Crystal record: LiBOTe (Pmm2)

This crystal was built from LiBSTe (Pmm2; itself a randomly generated crystal) by replacing S by O.

How was it computed?
PBEsol: plane-wave DFT (VASP), gave the structure
LAK: meta-GGA DFT (VASP), at the PBEsol geometry

Computing times, on virtual CPUs of a shared server
Method | k-points | One run
PBEsol (VASP) | 15×11×8 | 50 s on 1 CPU
LAK (VASP) | 15×11×8 | 4.2 min on 1 CPU
One run is the wall time to compute the 4-atom cell from scratch, at fixed geometry with those k-points, plus any analysis of its bands, orbitals and charges, which differs between methods.

The density of states is a broadened average over interpolated bands, and can be 20% or more from the value at the Fermi level itself. The Fermi velocity is from interpolated bands, which at times puts it 10 to 20% too low.

Where are the atoms?
The crystal is orthorhombic (Pmm2). Its primitive cell in POSCAR format:
LiBOTe
1.0
2.7644 0 0
0 -4.159 0
0 0 -5.0071
Li B O Te
1 1 1 1
Direct
0 0 0.1971
0.5 0.5 0.9268
0 0.5 0.0766
0.5 0 0.6922

What does the calculation predict?
Formation energy (eV/atom): PBEsol gives −0.732
Volume per atom (Å³): PBEsol gives 14.39
Density of states at E_F (states/eV per atom): PBEsol gives 0.21, LAK gives 0.16
Mean Fermi velocity (10⁵ m/s): PBEsol gives 8.2, LAK gives 10.0

It has no band gap in PBEsol. The machine-learned potential SevenNet-l3i5 has no result, as it relaxes the parent to another structure.